Relaxed surfaces of Na2Si6O13 (C2/c)

Miller indices refer to the conventional cell with roughly a = 36.3 Å, b = 6.7 Å, c = 5.0 Å, beta = 91.5°. A slab's termination, or an adsorbate's site, needn't be the most stable one. Unless it was free, the lattice is the bulk crystal's, which may come from another functional.

A (310) slab (16 Na, 104 O and 48 Si atoms), relaxed in r2SCAN with the first 64 atoms held:
168
Lattice="5.0182 0 0 -0.9235 40.878 0 0 0 26.5582" pbc="T T F"
O 0.644 0.449 11.116
O 0.183 20.888 11.116
O 3.764 13.588 11.39
O 3.302 34.027 11.39
O 2.087 11.535 11.512
O 1.625 31.974 11.512
O 3.154 0.809 11.75
O 2.692 21.248 11.75
O 4.855 2.86 11.782
O 4.393 23.299 11.782
O 1.255 13.95 12.028
O 2.126 17.598 12.006
O 0.793 34.389 12.028
O 1.664 38.037 12.006
Si 4.664 1.29 12.075
Si 4.578 4.412 12.11
Si 4.203 21.729 12.075
Si 4.116 24.851 12.11
O 2.21 8.999 12.165
Na 4.474 17.528 12.246
O 1.749 29.438 12.165
Na 4.013 37.967 12.246
O 3.065 4.594 12.638
Si -0.272 13.996 12.636
O 2.603 25.033 12.638
Si -0.734 34.435 12.636
O 4.478 15.435 13.234
O 4.016 35.874 13.234
O 0.556 4.948 13.261
Na 2.129 15.677 13.297
O 0.094 25.387 13.261
Na 1.668 36.116 13.297
O 4.979 1 13.625
O 4.517 21.439 13.625
Si 2.069 5.308 13.688
O 2.278 6.897 13.677
Si 2.488 8.486 13.666
O 4.596 12.793 13.728
Si 1.607 25.747 13.688
O 1.816 27.336 13.677
Si 2.026 28.925 13.666
O 4.134 33.232 13.728
O 4 8.846 14.093
Na 1.965 18.556 14.057
O -0.383 18.798 14.12
O 3.539 29.285 14.093
Na 1.503 38.995 14.057
O -0.845 39.237 14.12
O 1.491 9.2 14.715
Si 4.367 20.237 14.718
O 1.03 29.639 14.715
Si 3.905 40.676 14.718
Na 4.639 16.705 15.108
Na 4.177 37.144 15.108
O 2.346 4.795 15.189
Si -0.021 9.382 15.244
O 1.884 25.234 15.189
Si -0.483 29.821 15.244
Si -0.108 12.503 15.279
O 1.969 16.635 15.348
O 2.84 20.283 15.326
Si -0.57 32.942 15.279
O 1.507 37.074 15.348
O 2.378 40.722 15.326
O -0.396 17.868 7.607
O 4.129 38.414 7.656
O 4.499 22.498 7.846
O -0.007 2.208 7.903
O 2.355 3.59 7.925
O 4.605 10.115 8.019
Na 2.385 10.916 7.97
Si 2.61 5.149 8.07
O 1.672 24.132 8.05
Na 1.524 35.615 8.198
Si 1.436 2.313 8.336
O 4.132 5.557 8.272
Na 1.985 15.199 8.257
O 4.195 35.85 8.337
O 4.654 15.347 8.408
Si 0.877 22.742 8.363
O 3.631 25.941 8.433
Si 2.148 25.533 8.573
O 4.25 28.271 8.669
Si 4.407 16.878 8.819
Si 3.932 37.354 8.814
O 1.597 5.941 9.014
O 1.109 26.492 9.21
Na 4.173 33.819 9.182
Na 4.669 13.347 9.252
O 2.297 1.463 9.355
Si -0.05 9.428 9.381
O 1.8 21.938 9.37
Si 0.04 6.217 9.462
O 4.786 7.773 9.536
O 2.013 13.168 9.46
O 2.87 16.92 9.493
O 1.501 33.736 9.487
O 2.396 37.353 9.49
Si -0.489 26.87 9.641
O 1.55 9.672 9.738
O 0.86 30.084 9.81
Si -0.524 29.269 9.933
O 2.033 19.357 9.997
O 1.568 39.785 10.004
O 0.335 17.306 10.133
O -0.141 37.745 10.143
O 3.387 30.381 10.306
Si 1.868 17.773 10.444
Si 1.397 38.2 10.442
Si 2.156 0.349 10.55
Si 1.692 20.799 10.548
O 4.045 10.027 10.593
O 4.25 25.57 10.698
O 4.78 5.34 10.785
O -0.447 27.971 10.947
Si 2.486 10.072 11.018
Si 2.243 13.084 11.037
Si 1.912 30.504 10.958
Si 1.772 33.539 11.022
O 1.405 12.996 15.541
O 1.883 22.656 15.504
O 4.718 10.919 15.551
O 4.261 31.347 15.58
O 0.932 33.449 15.569
O 2.496 2.241 15.696
O 0.776 0.212 15.996
O 0.313 20.611 16.005
O 3.897 13.352 16.204
Si 1.642 24.027 16.212
O 3.421 33.783 16.203
Si 2.32 0.729 16.277
Si 1.839 21.155 16.271
Si 2.227 3.692 16.354
O 4.748 8.516 16.586
O 4.286 28.922 16.599
Si 2.389 13.216 16.849
Si 2.222 16.273 16.868
O 0.148 24.113 16.9
Si 1.924 33.618 16.884
Si 1.771 36.697 16.852
O 0.75 3.586 17.04
O -0.05 6.063 17.288
O 2.065 14.77 17.349
O 3.783 16.762 17.269
Si 4.034 25.084 17.34
O 3.33 37.244 17.268
O 1.619 35.223 17.382
O 3.293 3.977 17.532
Si 4.065 7.394 17.459
O 2.621 24.439 17.49
Si 3.448 27.995 17.526
O 4.349 26.585 17.594
O 2.638 0.622 17.821
O 2.182 21.354 17.777
Na 4.831 1.44 17.897
Si 4.766 4.574 17.939
O 1.267 17.194 17.872
O 0.854 37.71 17.884
O 2.2 12.14 17.968
O 1.741 32.573 18.008
O 2.071 27.937 18.142
O 2.753 7.38 18.215
Si -0.231 17.568 18.203
Si -0.672 38.052 18.159
Na 4.268 20.738 18.416
O 4.389 18.7 19.137
O 3.988 39.171 19.145
Na 1.725 39.781 19.171
